Relaxed surfaces of Hf2AsP (P63/mmc)

Miller indices refer to the conventional cell with roughly a = 3.7 Å, c = 12.6 Å. A slab's termination, or an adsorbate's site, needn't be the most stable one. Unless it was free, the lattice is the bulk crystal's, which may come from another functional.

A (10-10) slab (6 As, 12 Hf and 6 P atoms), relaxed in RPBE:
24
Lattice="3.752 0 0 0 12.8169 0 0 0 25.8312" pbc="T T F"
P 1.876 3.204 7.765
Hf 0 1.673 8.835
Hf 0 4.736 8.835
As 1.876 6.608 9.449
As 1.876 12.617 9.449
P 0 3.204 10.878
Hf 0 7.933 10.868
Hf 0 11.292 10.868
Hf 1.876 1.561 11.846
Hf 1.876 4.848 11.846
P 1.876 9.613 11.83
As 0 0 12.916
As 0 6.408 12.916
P 1.876 3.204 14.002
Hf 1.876 7.969 13.986
Hf 1.876 11.256 13.986
Hf 0 1.525 14.963
Hf 0 4.884 14.963
P 0 9.613 14.953
As 1.876 0.199 16.382
As 1.876 6.209 16.382
Hf 0 8.081 16.996
Hf 0 11.144 16.996
P 1.876 9.613 18.067

A (10-10) slab with N added as an adsorbate (12 As, 24 Hf, 1 N and 12 P atoms), relaxed in RPBE with the first 32 atoms held:
49
Lattice="7.5041 0 0 0 12.8169 0 0 0 25.8312" pbc="T T F"
P 1.876 3.204 6.515
P 5.628 3.204 6.515
Hf 0 1.673 7.585
Hf 3.752 1.673 7.585
Hf 0 4.736 7.585
Hf 3.752 4.736 7.585
As 1.876 6.608 8.199
As 5.628 6.608 8.199
As 1.876 12.617 8.199
As 5.628 12.617 8.199
P 0 3.204 9.628
P 3.752 3.204 9.628
Hf 0 7.933 9.618
Hf 3.752 7.933 9.618
Hf 0 11.292 9.618
Hf 3.752 11.292 9.618
Hf 1.876 1.561 10.596
Hf 5.628 1.561 10.596
Hf 1.876 4.848 10.596
Hf 5.628 4.848 10.596
P 1.876 9.613 10.58
P 5.628 9.613 10.58
As 0 0 11.666
As 3.752 0 11.666
As 0 6.408 11.666
As 3.752 6.408 11.666
Hf 1.876 7.969 12.736
Hf 5.628 7.969 12.736
Hf 1.876 11.256 12.736
Hf 5.628 11.256 12.736
P 1.876 3.204 12.752
P 5.628 3.204 12.752
Hf 3.752 1.525 13.695
Hf 3.752 4.883 13.694
P 0 9.612 13.722
P 3.752 9.612 13.722
Hf 0 1.699 14.093
Hf 0 4.708 14.093
As 1.92 0.118 15.124
As 5.583 0.118 15.124
As 1.92 6.289 15.125
As 5.583 6.289 15.125
N 0 3.203 15.309
Hf 0 8.09 15.792
Hf 3.752 8.115 15.799
Hf 0 11.134 15.791
Hf 3.752 11.109 15.798
P 1.862 9.612 16.894
P 5.641 9.612 16.894

A (10-10) slab with N added as an adsorbate (12 As, 24 Hf, 1 N and 12 P atoms), relaxed in RPBE with the first 32 atoms held:
49
Lattice="7.5041 0 0 0 12.8169 0 0 0 25.8312" pbc="T T F"
P 1.876 3.204 6.515
P 5.628 3.204 6.515
Hf 0 1.673 7.585
Hf 3.752 1.673 7.585
Hf 0 4.736 7.585
Hf 3.752 4.736 7.585
As 1.876 6.608 8.199
As 5.628 6.608 8.199
As 1.876 12.617 8.199
As 5.628 12.617 8.199
P 0 3.204 9.628
P 3.752 3.204 9.628
Hf 0 7.933 9.618
Hf 3.752 7.933 9.618
Hf 0 11.292 9.618
Hf 3.752 11.292 9.618
Hf 1.876 1.561 10.596
Hf 5.628 1.561 10.596
Hf 1.876 4.848 10.596
Hf 5.628 4.848 10.596
P 1.876 9.613 10.58
P 5.628 9.613 10.58
As 0 0 11.666
As 3.752 0 11.666
As 0 6.408 11.666
As 3.752 6.408 11.666
Hf 1.876 7.969 12.736
Hf 5.628 7.969 12.736
Hf 1.876 11.256 12.736
Hf 5.628 11.256 12.736
P 1.876 3.204 12.752
P 5.628 3.204 12.752
Hf 0.035 1.528 13.708
Hf 3.717 1.528 13.708
Hf 3.797 4.89 13.707
Hf 7.459 4.89 13.707
P 0.008 9.596 13.723
P 3.744 9.597 13.723
As 1.876 6.167 15.019
As 1.876 0.162 15.135
As 5.628 0.378 15.17
As 5.628 6.339 15.154
Hf 3.91 11.213 15.695
Hf 7.346 11.213 15.695
Hf 0.159 8.138 15.919
Hf 3.593 8.138 15.919
P 5.628 9.634 16.868
P 1.876 10.088 16.966
N 1.876 8.335 17.112

A (10-10) slab (12 As, 24 Hf and 12 P atoms), relaxed in RPBE with the first 32 atoms held:
48
Lattice="7.5041 0 0 0 12.8169 0 0 0 25.8312" pbc="T T F"
P 1.876 3.204 6.515
P 5.628 3.204 6.515
Hf 0 1.673 7.585
Hf 3.752 1.673 7.585
Hf 0 4.736 7.585
Hf 3.752 4.736 7.585
As 1.876 6.608 8.199
As 5.628 6.608 8.199
As 1.876 12.617 8.199
As 5.628 12.617 8.199
P 0 3.204 9.628
P 3.752 3.204 9.628
Hf 0 7.933 9.618
Hf 3.752 7.933 9.618
Hf 0 11.292 9.618
Hf 3.752 11.292 9.618
Hf 1.876 1.561 10.596
Hf 5.628 1.561 10.596
Hf 1.876 4.848 10.596
Hf 5.628 4.848 10.596
P 1.876 9.613 10.58
P 5.628 9.613 10.58
As 0 0 11.666
As 3.752 0 11.666
As 0 6.408 11.666
As 3.752 6.408 11.666
Hf 1.876 7.969 12.736
Hf 5.628 7.969 12.736
Hf 1.876 11.256 12.736
Hf 5.628 11.256 12.736
P 1.876 3.204 12.752
P 5.628 3.204 12.752
Hf 0 1.525 13.709
Hf 3.752 1.527 13.71
Hf 0 4.882 13.709
Hf 3.752 4.881 13.71
P 0 9.612 13.69
P 3.752 9.612 13.692
As 1.875 0.205 15.128
As 5.629 0.205 15.128
As 1.874 6.203 15.129
As 5.629 6.203 15.129
Hf 0 8.08 15.734
Hf 3.752 8.077 15.736
Hf 0 11.145 15.733
Hf 3.752 11.147 15.735
P 1.875 9.612 16.804
P 5.629 9.612 16.804
